Relaxed structures from a DFT study of Al substituting for Co at the Σ11 (113)[1-10] symmetric tilt grain boundary in fluorite CoSi2

They can include metastable forms and reference structures, such as a clean host or a free molecule. Learned potentials proposed many of the starting structures, and made any amorphous part.

A periodic cell (AlCo59Si120), relaxed in r2SCAN with the first 26 atoms held:
180
Lattice="9.3966 6.233 0 -5.638 6.233 0 0 0 24.167" pbc="T T T"
Si -1.751 3.025 0.036
Si 1.753 2.995 0.038
Si 3.632 9.229 0.038
Si 0.128 9.258 0.036
Si -3.774 4.719 1.103
Si 3.744 4.719 1.103
Si 0.012 4.784 1.135
Si 1.891 11.017 1.135
Si -1.89 6.442 1.382
Si 5.627 6.442 1.382
Si 0.009 0.153 1.489
Si 1.889 6.386 1.489
Si 1.903 6.186 22.574
Si 3.783 12.419 22.574
Si -1.891 6.326 22.694
Si 5.626 6.326 22.694
Co -0.003 2.228 22.853
Co 1.876 8.461 22.853
Si -3.765 4.527 23.04
Si 3.752 4.527 23.04
Si -0.001 4.692 23.037
Si 1.878 10.925 23.037
Co -3.831 6.83 24.094
Co 3.687 6.83 24.094
Co 0.06 6.886 24.142
Co 7.578 6.886 24.142
Co -1.873 4.108 2.026
Co 5.644 4.108 2.027
Co 3.749 10.277 2.049
Co 1.87 4.045 2.05
Si 1.881 1.766 2.284
Si -0.001 8.031 2.281
Si 3.76 7.999 2.284
Si 7.515 8.031 2.28
Si -0.013 3.487 3.28
Si 3.768 3.487 3.267
Si 1.867 9.72 3.281
Si 5.646 9.719 3.265
Co -1.875 7.442 3.445
Co 5.641 7.441 3.446
Co -0.005 1.213 3.475
Co 1.876 7.445 3.477
Si -1.881 5.199 4.044
Si 1.876 5.193 4.04
Si 5.638 5.199 4.046
Si 3.754 11.425 4.038
Si -3.755 6.876 4.707
Si -0.008 6.889 4.734
Si 3.764 6.878 4.715
Si 7.508 6.888 4.732
Co -3.762 4.625 5.235
Co -0.007 4.633 5.246
Co 3.758 4.628 5.239
Co 1.875 10.866 5.248
Si -0.01 2.328 5.54
Si -1.876 8.554 5.534
Si 1.874 8.561 5.544
Si 5.639 8.553 5.536
Si -1.888 4.054 6.42
Si 1.876 4.052 6.407
Si 5.634 4.06 6.425
Si 3.756 10.284 6.415
Co 1.875 1.742 6.704
Co 3.756 7.978 6.718
Co 7.51 7.991 6.749
Co -0.003 7.997 6.751
Si -3.776 5.732 7.225
Si 0.001 5.74 7.229
Si 3.752 5.735 7.231
Si 7.523 5.736 7.233
Si 0 1.183 7.922
Si -1.89 7.419 7.925
Si 1.88 7.425 7.935
Si 5.629 7.423 7.944
Co -1.895 5.181 8.472
Co 1.873 5.175 8.476
Co 5.64 5.186 8.486
Co 3.753 11.4 8.49
Si 1.88 2.86 8.644
Si -1.893 2.894 8.718
Si -0.004 9.128 8.722
Si 3.763 9.087 8.665
Si -0.078 4.613 9.629
Si -3.69 4.594 9.672
Si 3.831 4.599 9.654
Si 1.808 10.841 9.659
Co 0.022 2.324 9.959
Co -1.911 8.512 9.973
Co 5.615 8.519 10.003
Co 1.904 8.56 9.994
Si 1.85 6.293 10.445
Si -0.034 0.052 10.459
Si -1.886 6.154 10.553
Si 5.664 6.155 10.575
Co 1.874 4.019 10.735
Co 3.756 10.247 10.763
Si 1.871 1.538 10.898
Si 3.762 7.78 10.936
Si -0.008 7.949 10.935
Si 7.525 7.944 10.94
Co -3.84 5.607 12.043
Co 0.007 5.645 11.951
Co 3.746 5.574 12
Co 7.605 5.641 12.023
Si 0.112 3.221 12.054
Si 3.625 3.189 12.052
Si 2.017 9.458 12.12
Si 5.504 9.466 12.104
Si 1.846 1.486 13.159
Si 3.775 7.682 13.204
Si -0.016 7.757 13.168
Si 7.559 7.772 13.171
Si 1.859 6.056 13.3
Si -1.932 6.068 13.424
Si 5.708 6.06 13.432
Si 3.75 12.332 13.571
Co 0.029 2.253 14.129
Co 1.885 8.322 14.14
Co -1.911 8.399 14.098
Co 5.65 8.373 14.098
Si -0.136 4.52 14.155
Si 3.913 4.458 14.16
Si -3.758 4.445 14.364
Si 1.883 10.658 14.379
Si 1.882 2.593 15.416
Si -1.88 2.764 15.358
Si -0.02 8.994 15.352
Si 3.789 8.99 15.361
Co 5.627 5.046 15.517
Co -1.866 5.056 15.511
Al 1.898 5.051 15.543
Co 3.756 11.258 15.548
Si -0.011 1.032 16.126
Si -1.882 7.293 16.136
Si 5.664 7.311 16.128
Si 1.895 7.444 16.234
Si -3.754 5.553 16.815
Si 7.513 5.6 16.799
Si -0.125 5.668 16.894
Si 3.901 5.682 16.923
Co 7.526 7.853 17.331
Co 1.879 1.54 17.379
Co -0.008 7.884 17.353
Co 3.789 7.891 17.37
Si -1.891 3.912 17.631
Si 5.65 3.932 17.637
Si 3.765 10.178 17.646
Si 1.882 3.771 17.758
Si -0.01 2.158 18.536
Si 5.667 8.425 18.545
Si -1.877 8.397 18.553
Si 1.888 8.454 18.553
Co 0.017 4.494 18.793
Co 3.743 4.484 18.83
Co 1.876 10.753 18.814
Co -3.746 4.483 18.855
Si 7.525 6.752 19.344
Si -3.767 6.723 19.38
Si 0.011 6.749 19.354
Si 3.757 6.755 19.36
Si -1.862 5.053 20.047
Si 5.64 5.061 20.045
Si 3.756 11.289 20.042
Si 1.874 5.069 20.063
Co -0.003 1.071 20.604
Co -1.87 7.289 20.603
Co 1.881 7.309 20.594
Co 5.641 7.292 20.599
Si 3.765 3.349 20.828
Si -0.005 3.385 20.761
Si 1.874 9.634 20.769
Si 5.644 9.582 20.832
Si 1.953 1.623 21.775
Si -0.077 7.88 21.794
Si 3.832 7.861 21.774
Si 7.437 7.876 21.793
Co 1.85 3.909 22.08
Co -1.852 3.961 22.092
Co 5.66 3.964 22.091
Co 3.73 10.142 22.083

A periodic cell (AlCo59Si120), relaxed in r2SCAN with the first 26 atoms held:
180
Lattice="9.3966 6.233 0 -5.638 6.233 0 0 0 24.167" pbc="T T T"
Si -1.751 3.025 0.036
Si 1.753 2.995 0.038
Si 3.632 9.229 0.038
Si 0.128 9.258 0.036
Si -3.774 4.719 1.103
Si 3.744 4.719 1.103
Si 0.012 4.784 1.135
Si 1.891 11.017 1.135
Si -1.89 6.442 1.382
Si 5.627 6.442 1.382
Si 0.009 0.153 1.489
Si 1.889 6.386 1.489
Si 1.903 6.186 22.574
Si 3.783 12.419 22.574
Si -1.891 6.326 22.694
Si 5.626 6.326 22.694
Co -0.003 2.228 22.853
Co 1.876 8.461 22.853
Si -3.765 4.527 23.04
Si 3.752 4.527 23.04
Si -0.001 4.692 23.037
Si 1.878 10.925 23.037
Co -3.831 6.83 24.094
Co 3.687 6.83 24.094
Co 0.06 6.886 24.142
Co 7.578 6.886 24.142
Co 1.869 4.043 2.047
Co -1.874 4.109 2.024
Co 5.645 4.112 2.028
Co 3.75 10.28 2.052
Si 1.883 1.768 2.288
Si 0.001 8.036 2.282
Si 3.763 8.002 2.284
Si 7.515 8.033 2.288
Si -0.015 3.489 3.279
Si 3.768 3.494 3.267
Si 1.87 9.73 3.283
Si 5.648 9.73 3.271
Co -1.872 7.449 3.449
Co -0.001 1.215 3.483
Co 1.881 7.452 3.478
Co 5.637 7.452 3.464
Si -1.882 5.208 4.038
Si 1.879 5.196 4.031
Si 5.645 5.208 4.041
Si 3.761 11.433 4.04
Si -3.751 6.895 4.726
Si -0.004 6.892 4.728
Si 3.762 6.893 4.728
Si 7.513 6.903 4.742
Co -3.751 4.643 5.24
Co -0.012 4.637 5.234
Co 3.764 4.637 5.234
Co 1.881 10.875 5.254
Si -1.873 8.565 5.534
Si 1.885 8.566 5.532
Si 5.64 8.572 5.548
Si -0.003 2.336 5.551
Si -1.88 4.075 6.434
Si 1.867 4.071 6.396
Si 5.636 4.067 6.408
Si 3.775 10.308 6.408
Co 1.89 1.775 6.74
Co 0.001 8.004 6.743
Co 3.755 7.989 6.768
Co 7.514 8.011 6.774
Si -0.017 5.745 7.204
Si 3.777 5.74 7.193
Si -3.75 5.758 7.23
Si 7.538 5.762 7.217
Si 0.011 1.215 7.945
Si 1.875 7.448 7.92
Si 5.648 7.424 7.945
Si -1.884 7.452 7.962
Co 1.862 5.23 8.449
Co 5.674 5.12 8.548
Co -1.874 5.221 8.512
Co 3.782 11.438 8.491
Si -1.878 2.934 8.731
Si 1.889 2.885 8.675
Si 0.03 9.074 8.692
Si 3.789 9.146 8.656
Si 3.739 4.595 9.488
Si -0.063 4.625 9.64
Si 1.909 10.975 9.623
Si -3.685 4.661 9.696
Co 0.048 2.347 10.005
Co 5.59 8.587 9.995
Co -1.806 8.583 10.064
Si 1.932 6.352 10.392
Si 5.631 6.393 10.438
Si -0.001 0.077 10.496
Si -1.848 6.161 10.627
Co 1.886 4.095 10.74
Co 3.705 10.198 10.731
Si 1.917 1.577 10.942
Si 0.174 7.825 10.885
Si 3.64 7.846 10.904
Si 7.527 8.003 10.954
Al 5.538 4.094 11.327
Co 7.493 5.609 11.926
Co -3.834 5.617 12.026
Si 0.172 3.276 12.127
Co 0.074 5.668 12.077
Si 5.517 9.498 12.113
Si 3.375 3.207 12.229
Co 3.763 5.523 12.226
Si 2.089 9.462 12.186
Si 1.856 1.42 13.229
Si 3.753 7.648 13.201
Si 0.013 7.739 13.194
Si 7.515 7.734 13.17
Si -1.868 6.021 13.475
Si 1.874 6.077 13.643
Si 5.653 6.051 13.574
Si 3.718 12.306 13.556
Co -0.001 2.185 14.12
Co -1.888 8.342 14.134
Co 5.618 8.386 14.094
Co 1.898 8.404 14.164
Si -3.758 4.447 14.382
Si 0.002 4.462 14.405
Si 3.754 4.423 14.461
Si 1.881 10.659 14.46
Si -1.893 2.749 15.354
Si 1.874 2.734 15.394
Si -0.011 8.966 15.382
Si 3.778 8.973 15.384
Co -1.887 5.025 15.544
Co 1.872 5.006 15.62
Co 5.644 5.014 15.586
Co 3.765 11.263 15.565
Si 0.002 1.047 16.133
Si 5.633 7.271 16.132
Si -1.882 7.264 16.16
Si 1.881 7.263 16.157
Si -3.756 5.578 16.839
Si -0.016 5.586 16.828
Si 7.522 5.595 16.834
Si 3.766 5.579 16.859
Co 7.514 7.846 17.329
Co 1.878 1.596 17.359
Co -0.003 7.835 17.353
Co 3.766 7.837 17.352
Si -1.887 3.915 17.637
Si 3.765 10.143 17.645
Si 1.881 3.896 17.671
Si 5.633 3.904 17.662
Si -0.005 2.183 18.519
Si -1.879 8.409 18.539
Si 1.882 8.414 18.523
Si 5.644 8.41 18.532
Co -0.008 4.49 18.826
Co 1.885 10.725 18.823
Co -3.758 4.475 18.856
Co 3.761 4.473 18.87
Si -3.767 6.73 19.349
Si 0.006 6.734 19.348
Si 3.753 6.732 19.345
Si 7.523 6.739 19.333
Si -1.877 5.05 20.047
Si 1.872 5.049 20.044
Si 5.649 5.05 20.049
Si 3.756 11.282 20.043
Co -0.003 1.065 20.594
Co -1.878 7.286 20.599
Co 1.88 7.298 20.597
Co 5.642 7.287 20.593
Si 3.764 3.34 20.837
Si -0.009 3.379 20.769
Si 1.874 9.613 20.767
Si 5.643 9.576 20.83
Si 1.949 1.622 21.769
Si -0.079 7.876 21.788
Si 3.832 7.855 21.768
Si 7.438 7.876 21.788
Co 1.85 3.907 22.085
Co -1.855 3.958 22.099
Co 5.663 3.958 22.099
Co 3.73 10.14 22.085

A periodic cell (AlCo59Si120), relaxed in r2SCAN with the first 26 atoms held:
180
Lattice="9.3966 6.233 0 -5.638 6.233 0 0 0 24.167" pbc="T T T"
Si -1.751 3.025 0.036
Si 1.753 2.995 0.038
Si 3.632 9.229 0.038
Si 0.128 9.258 0.036
Si -3.774 4.719 1.103
Si 3.744 4.719 1.103
Si 0.012 4.784 1.135
Si 1.891 11.017 1.135
Si -1.89 6.442 1.382
Si 5.627 6.442 1.382
Si 0.009 0.153 1.489
Si 1.889 6.386 1.489
Si 1.903 6.186 22.574
Si 3.783 12.419 22.574
Si -1.891 6.326 22.694
Si 5.626 6.326 22.694
Co -0.003 2.228 22.853
Co 1.876 8.461 22.853
Si -3.765 4.527 23.04
Si 3.752 4.527 23.04
Si -0.001 4.692 23.037
Si 1.878 10.925 23.037
Co -3.831 6.83 24.094
Co 3.687 6.83 24.094
Co 0.06 6.886 24.142
Co 7.578 6.886 24.142
Co 1.869 4.045 2.049
Co -1.874 4.11 2.027
Co 5.644 4.11 2.027
Co 3.75 10.28 2.05
Si 1.881 1.767 2.284
Si -0.001 8.034 2.281
Si 3.763 8.002 2.284
Si 7.516 8.033 2.281
Si -0.014 3.488 3.278
Si 3.767 3.487 3.262
Si 1.869 9.727 3.28
Si 5.646 9.727 3.271
Co -1.875 7.443 3.443
Co -0.004 1.215 3.477
Co 5.643 7.448 3.451
Co 1.876 7.451 3.476
Si -1.882 5.204 4.044
Si 1.873 5.198 4.034
Si 5.641 5.206 4.041
Si 3.76 11.43 4.039
Si -3.753 6.885 4.713
Si -0.008 6.894 4.732
Si 3.763 6.888 4.713
Si 7.511 6.899 4.739
Co -3.757 4.636 5.246
Co -0.009 4.636 5.239
Co 3.756 4.632 5.225
Co 1.88 10.875 5.245
Si -0.008 2.334 5.544
Si -1.877 8.559 5.532
Si 1.873 8.571 5.538
Si 5.643 8.565 5.54
Si -1.882 4.07 6.433
Si 1.873 4.051 6.394
Si 5.635 4.061 6.402
Si 3.76 10.306 6.42
Co 1.878 1.751 6.714
Co -0.006 8.001 6.749
Co 3.754 7.999 6.719
Co 7.517 8.009 6.763
Si -3.764 5.744 7.241
Si -0.01 5.747 7.217
Si 3.748 5.76 7.188
Si 7.535 5.755 7.221
Si 0.005 1.206 7.945
Si -1.889 7.424 7.936
Si 1.88 7.442 7.925
Si 5.628 7.443 7.939
Co -1.877 5.193 8.502
Co 1.857 5.175 8.452
Co 5.644 5.195 8.451
Co 3.759 11.432 8.506
Si -1.878 2.913 8.729
Si 1.867 2.857 8.665
Si 0.001 9.128 8.71
Si 3.761 9.124 8.659
Si 3.808 4.524 9.442
Si 1.815 10.879 9.641
Si -3.689 4.631 9.684
Si -0.051 4.614 9.663
Co 0.035 2.35 10.006
Co -1.904 8.504 9.991
Co 1.897 8.617 9.986
Co 5.604 8.557 9.997
Si 1.776 6.364 10.35
Si -0.05 0.072 10.493
Si 5.675 6.239 10.471
Si -1.847 6.145 10.604
Co 1.992 4.109 10.771
Co 3.75 10.259 10.778
Si 1.874 1.535 10.932
Si 3.744 7.843 10.945
Si 0.001 7.984 10.966
Si 7.518 7.984 10.952
Al 3.657 5.478 12.039
Co -3.815 5.61 12.035
Co 0.112 5.675 12.006
Co 7.542 5.688 12.009
Si 0.179 3.288 12.112
Si 5.545 9.508 12.114
Si 1.952 9.554 12.123
Si 3.528 2.971 12.163
Si 1.861 1.418 13.23
Si 0.008 7.766 13.197
Si 3.731 7.754 13.221
Si 7.533 7.808 13.178
Si -1.853 5.99 13.441
Si 5.714 6.115 13.603
Si 3.725 12.329 13.556
Si 1.819 6.184 13.712
Co 0.015 2.204 14.127
Co 5.622 8.41 14.121
Co 1.882 8.483 14.146
Co -1.891 8.276 14.176
Si -3.761 4.472 14.381
Si 0.004 4.466 14.396
Si 1.884 10.733 14.408
Si 3.772 4.314 14.525
Si 1.876 2.727 15.402
Si -1.878 2.76 15.372
Si -0.009 8.971 15.397
Si 3.769 9.015 15.391
Co -1.878 5.032 15.542
Co 1.891 5.018 15.598
Co 5.634 5.028 15.582
Co 3.765 11.292 15.57
Si 0.006 1.067 16.143
Si 5.634 7.285 16.144
Si -1.882 7.255 16.204
Si 1.889 7.292 16.15
Si -3.752 5.586 16.842
Si -0.003 5.59 16.831
Si 7.519 5.607 16.832
Si 3.768 5.599 16.873
Co 3.763 7.857 17.349
Co 7.515 7.854 17.337
Co 1.879 1.607 17.374
Co 0.007 7.839 17.356
Si -1.883 3.924 17.644
Si 3.766 10.161 17.65
Si 1.886 3.905 17.669
Si 5.634 3.912 17.667
Si -0.008 2.188 18.528
Si -1.872 8.414 18.549
Si 1.885 8.424 18.53
Si 5.643 8.419 18.534
Co 0 4.497 18.824
Co 1.883 10.734 18.822
Co -3.754 4.483 18.859
Co 3.761 4.481 18.87
Si 3.753 6.741 19.343
Si 7.524 6.745 19.338
Si -3.767 6.738 19.357
Si 0.009 6.74 19.352
Si 1.874 5.055 20.048
Si 3.757 11.287 20.046
Si -1.872 5.054 20.05
Si 5.648 5.057 20.052
Co -0.004 1.067 20.599
Co -1.876 7.288 20.604
Co 1.882 7.303 20.598
Co 5.642 7.292 20.593
Si 3.764 3.344 20.837
Si -0.008 3.383 20.768
Si 1.875 9.62 20.768
Si 5.643 9.581 20.831
Si 1.951 1.623 21.772
Si -0.078 7.878 21.789
Si 3.832 7.857 21.769
Si 7.437 7.877 21.789
Co 1.85 3.908 22.086
Co -1.855 3.958 22.099
Co 5.663 3.96 22.099
Co 3.73 10.141 22.085

A periodic cell (AlCo59Si120), relaxed in r2SCAN with the first 26 atoms held:
180
Lattice="9.3966 6.233 0 -5.638 6.233 0 0 0 24.167" pbc="T T T"
Si -1.751 3.025 0.036
Si 1.753 2.995 0.038
Si 3.632 9.229 0.038
Si 0.128 9.258 0.036
Si -3.774 4.719 1.103
Si 3.744 4.719 1.103
Si 0.012 4.784 1.135
Si 1.891 11.017 1.135
Si -1.89 6.442 1.382
Si 5.627 6.442 1.382
Si 0.009 0.153 1.489
Si 1.889 6.386 1.489
Si 1.903 6.186 22.574
Si 3.783 12.419 22.574
Si -1.891 6.326 22.694
Si 5.626 6.326 22.694
Co -0.003 2.228 22.853
Co 1.876 8.461 22.853
Si -3.765 4.527 23.04
Si 3.752 4.527 23.04
Si -0.001 4.692 23.037
Si 1.878 10.925 23.037
Co -3.831 6.83 24.094
Co 3.687 6.83 24.094
Co 0.06 6.886 24.142
Co 7.578 6.886 24.142
Co -1.872 4.105 2.031
Co 5.643 4.105 2.031
Co 1.87 4.042 2.053
Co 3.748 10.276 2.053
Si 1.882 1.762 2.293
Si -0.001 8.028 2.286
Si 3.761 7.996 2.285
Si 7.517 8.027 2.287
Si -0.011 3.479 3.287
Si 3.767 3.479 3.274
Si 1.867 9.714 3.287
Si 5.646 9.711 3.27
Co 5.639 7.43 3.449
Co -0.003 1.201 3.484
Co -1.874 7.431 3.453
Co 1.878 7.436 3.478
Si -1.877 5.185 4.058
Si 1.879 5.178 4.052
Si 5.637 5.184 4.057
Si 3.756 11.411 4.053
Si -3.753 6.864 4.726
Si -0.002 6.869 4.733
Si 3.762 6.859 4.717
Si 7.507 6.868 4.731
Co -3.755 4.607 5.251
Co 0.002 4.615 5.262
Co 3.758 4.61 5.256
Co 1.871 10.847 5.263
Si -1.871 8.537 5.547
Si 1.882 8.54 5.549
Si 5.635 8.534 5.54
Si -0.007 2.309 5.556
Si -1.878 4.03 6.437
Si 1.88 4.025 6.444
Si 5.63 4.032 6.447
Si 3.757 10.261 6.424
Co 1.881 1.724 6.734
Co 3.758 7.949 6.724
Co 0.012 7.963 6.747
Co 7.501 7.959 6.747
Si -3.756 5.706 7.248
Si 0.015 5.705 7.261
Si 3.75 5.701 7.259
Si 7.509 5.706 7.259
Si -0.002 1.152 7.918
Si -1.875 7.379 7.916
Si 1.887 7.386 7.959
Si 5.623 7.385 7.957
Co -1.861 5.142 8.515
Co 1.886 5.129 8.534
Co 5.611 5.139 8.535
Co 3.758 11.373 8.494
Si 1.89 2.846 8.717
Si -1.909 2.858 8.714
Si 0.018 9.079 8.726
Si 3.758 9.059 8.671
Si 3.755 4.507 9.712
Si -3.684 4.57 9.671
Si 0 4.56 9.693
Si 1.807 10.8 9.656
Co -0.019 2.274 9.942
Co -1.852 8.431 9.952
Co 1.925 8.512 10.01
Co 5.584 8.498 10.008
Si -0.002 0.042 10.479
Si 1.897 6.131 10.544
Si -1.889 6.125 10.589
Si 5.624 6.106 10.607
Co 3.753 10.254 10.763
Si 1.881 1.647 10.915
Si 0.044 7.81 10.904
Si 7.475 7.851 10.899
Si 3.752 7.735 10.968
Si 3.996 3.178 11.973
Si -0.287 3.266 11.963
Co -3.83 5.622 12.024
Co 7.58 5.707 12.038
Co 3.709 5.492 12.114
Co 0.016 5.638 12.07
Si 2.027 9.511 12.104
Si 5.498 9.474 12.102
Al 1.862 3.912 13.026
Si 1.872 1.394 13.176
Si 3.774 7.728 13.213
Si -0.014 7.825 13.172
Si 7.547 7.828 13.174
Si -1.887 6.073 13.487
Si 5.67 6.075 13.511
Si 1.863 6.275 13.642
Si 3.735 12.367 13.568
Co 0.052 2.313 14.082
Co -1.916 8.45 14.092
Co 5.65 8.41 14.112
Co 1.882 8.485 14.12
Si -3.772 4.477 14.375
Si 1.889 10.754 14.384
Si 3.877 4.507 14.464
Si -0.115 4.553 14.481
Si 1.894 2.729 15.435
Si -1.889 2.798 15.367
Si 0.002 9.025 15.373
Si 3.774 9.033 15.372
Co 1.882 5.029 15.512
Co -1.937 5.092 15.575
Co 5.683 5.076 15.593
Co 3.765 11.319 15.562
Si 0.001 1.102 16.113
Si -1.883 7.319 16.14
Si 1.886 7.31 16.136
Si 5.646 7.317 16.145
Si -0.005 5.625 16.823
Si 3.767 5.616 16.839
Si 7.538 5.636 16.841
Si -3.778 5.62 16.866
Co 0.002 7.868 17.324
Co 3.758 7.868 17.332
Co 7.531 7.892 17.329
Co 1.877 1.632 17.368
Si 1.882 3.945 17.644
Si 3.764 10.174 17.642
Si 5.645 3.941 17.656
Si -1.896 3.956 17.65
Si 0 2.21 18.529
Si -1.871 8.431 18.534
Si 1.88 8.443 18.519
Si 5.642 8.432 18.527
Co 0.001 4.521 18.809
Co 3.757 4.499 18.846
Co 1.888 10.751 18.825
Co -3.764 4.495 18.867
Si 0.008 6.763 19.335
Si 3.753 6.758 19.333
Si 7.526 6.765 19.328
Si -3.766 6.752 19.351
Si -1.872 5.066 20.048
Si 1.875 5.068 20.044
Si 5.645 5.066 20.044
Si 3.753 11.3 20.053
Co -0.002 1.081 20.596
Co -1.874 7.301 20.595
Co 1.881 7.312 20.59
Co 5.641 7.298 20.59
Si -0.007 3.399 20.761
Si 3.764 3.359 20.824
Si 1.874 9.628 20.765
Si 5.642 9.586 20.83
Si 1.953 1.628 21.77
Si -0.079 7.883 21.787
Si 3.832 7.86 21.767
Si 7.436 7.882 21.787
Co 1.849 3.912 22.081
Co -1.854 3.963 22.096
Co 5.663 3.964 22.094
Co 3.729 10.142 22.087

A slab (AlCo59Si120, net moment 1.2 μB), relaxed in r2SCAN with the first 26 atoms held:
180
Lattice="9.3966 6.233 0 -5.638 6.233 0 0 0 36.9" pbc="T T F"
Si 1.898 6.158 16.86
Si 3.777 12.391 16.86
Si -1.894 6.297 16.988
Si 5.623 6.297 16.988
Co -0.006 2.196 17.152
Co 1.874 8.429 17.152
Si -3.769 4.502 17.34
Si 3.748 4.502 17.34
Si -0.004 4.662 17.339
Si 1.875 10.895 17.339
Co -3.834 6.801 18.39
Co 3.683 6.801 18.39
Co 0.057 6.857 18.439
Co 7.574 6.857 18.439
Si -1.757 2.994 18.504
Si 1.75 2.966 18.503
Si 0.123 9.226 18.504
Si 3.63 9.199 18.503
Si -3.775 4.689 19.567
Si 3.742 4.689 19.567
Si 0.009 4.753 19.599
Si 1.889 10.986 19.599
Si -1.894 6.41 19.857
Si 5.624 6.41 19.857
Si 0.006 0.122 19.954
Si 1.886 6.355 19.954
Si 1.914 9.252 6.347
Al 7.494 5.519 6.432
Si -0.008 3.335 6.466
Co 0.048 5.583 6.846
Si 7.569 8.017 7.114
Si 1.772 1.782 7.235
Si 0.099 7.88 7.217
Si 3.681 7.898 7.274
Si 5.541 6.104 7.907
Si -1.778 6.131 7.979
Si -5.564 6.196 7.978
Si 1.895 6.214 7.992
Co -1.92 8.371 8.25
Co 5.64 8.373 8.287
Co -0.035 2.182 8.52
Co 1.889 8.485 8.568
Si -3.775 4.382 8.706
Si 3.756 4.383 8.701
Si 0.024 4.436 8.78
Si 1.893 10.695 8.825
Si -1.933 2.725 9.609
Si 1.889 2.727 9.616
Si -0.075 8.953 9.58
Si 3.822 8.98 9.618
Co -1.916 5.009 9.916
Co 1.924 5 9.938
Co 5.605 5.007 9.924
Co 3.791 11.25 9.956
Si -1.896 7.283 10.332
Si 5.633 7.275 10.336
Si -0.002 1.028 10.442
Si 1.874 7.242 10.435
Si -0.005 5.569 11.116
Si 7.504 5.576 11.142
Si -3.753 5.573 11.177
Si 3.767 5.57 11.178
Co 1.901 1.596 11.617
Co -0.032 7.817 11.592
Co 3.774 7.829 11.608
Co 7.486 7.821 11.607
Si -1.896 3.875 11.957
Si 1.893 3.881 11.961
Si 5.623 3.874 11.953
Si 3.769 10.115 11.967
Si -0.008 2.162 12.791
Si -1.878 8.398 12.828
Si 1.866 8.392 12.793
Si 5.634 8.396 12.825
Co -0.005 4.467 13.112
Co 1.873 10.696 13.124
Co -3.758 4.454 13.181
Co 3.759 4.454 13.181
Si -3.764 6.716 13.617
Si 0.001 6.718 13.607
Si 3.752 6.718 13.614
Si 7.518 6.715 13.616
Si -1.872 5.026 14.347
Si 1.867 5.027 14.338
Si 5.643 5.024 14.345
Si 3.746 11.261 14.34
Co -0.005 1.048 14.874
Co -1.879 7.262 14.886
Co 1.873 7.279 14.875
Co 5.636 7.262 14.884
Si 3.761 3.314 15.136
Si -0.011 3.357 15.06
Si 5.642 9.547 15.135
Si 1.87 9.585 15.063
Si 1.946 1.595 16.057
Si 3.823 7.828 16.055
Si 7.435 7.849 16.077
Si -0.08 7.851 16.072
Co -1.856 3.929 16.399
Co 1.845 3.879 16.381
Co 5.66 3.929 16.4
Co 3.725 10.113 16.382
Co 1.869 4.016 20.517
Co -1.876 4.079 20.499
Co 5.641 4.078 20.499
Co 3.748 10.249 20.518
Si 1.879 1.739 20.76
Si -0.006 8 20.757
Si 3.758 7.971 20.759
Si 7.512 8 20.758
Si -0.013 3.453 21.745
Si 3.764 3.459 21.744
Si 1.866 9.686 21.745
Si 5.643 9.692 21.745
Co -0.003 1.18 21.95
Co -1.882 7.415 21.931
Co 1.875 7.413 21.949
Co 5.636 7.415 21.93
Si -1.888 5.171 22.521
Si 1.877 5.164 22.509
Si 5.63 5.171 22.52
Si 3.756 11.397 22.509
Si -3.758 6.849 23.204
Si 3.76 6.849 23.203
Si -0.007 6.861 23.221
Si 7.511 6.861 23.22
Co -3.765 4.593 23.724
Co -0.001 4.601 23.704
Co 3.752 4.593 23.724
Co 1.878 10.835 23.704
Si -0.01 2.301 24.013
Si -1.891 8.521 24.03
Si 1.87 8.535 24.013
Si 5.626 8.521 24.029
Si -1.874 4.027 24.89
Si 1.869 4.01 24.887
Si 5.643 4.027 24.89
Si 3.748 10.242 24.887
Co 1.843 1.705 25.225
Co 3.723 7.938 25.224
Co 0.012 7.976 25.238
Co 7.529 7.976 25.238
Si -3.77 5.705 25.711
Si 0.033 5.729 25.675
Si 3.747 5.705 25.711
Si 7.55 5.729 25.675
Si -1.886 7.408 26.418
Si 5.631 7.408 26.418
Si -0.024 1.167 26.505
Si 1.855 7.4 26.505
Co 1.842 5.126 26.947
Co -1.815 5.177 26.904
Co 5.702 5.177 26.904
Co 3.721 11.359 26.946
Si 1.808 2.824 27.176
Si -1.876 2.875 27.232
Si 0.003 9.108 27.232
Si 3.688 9.057 27.175
Si -3.681 4.613 28.012
Si 3.836 4.613 28.012
Si -0.068 4.551 28.167
Si 1.812 10.784 28.166
Co -1.944 8.599 28.338
Co 5.573 8.6 28.337
Co -0.043 2.299 28.575
Co 1.837 8.532 28.575
Si 0.01 0.061 28.933
Si -1.862 6.331 28.938
Si 1.89 6.294 28.933
Si 5.655 6.331 28.938
Co 1.913 3.968 29.23
Co 3.792 10.201 29.23
Si 3.79 7.928 29.65
Si -0.124 8.047 29.569
Si 7.393 8.047 29.569
Si 1.911 1.695 29.65
Co -3.762 5.688 29.965
Co 3.756 5.688 29.964
Si 3.923 3.506 30.415
Si 5.802 9.738 30.415
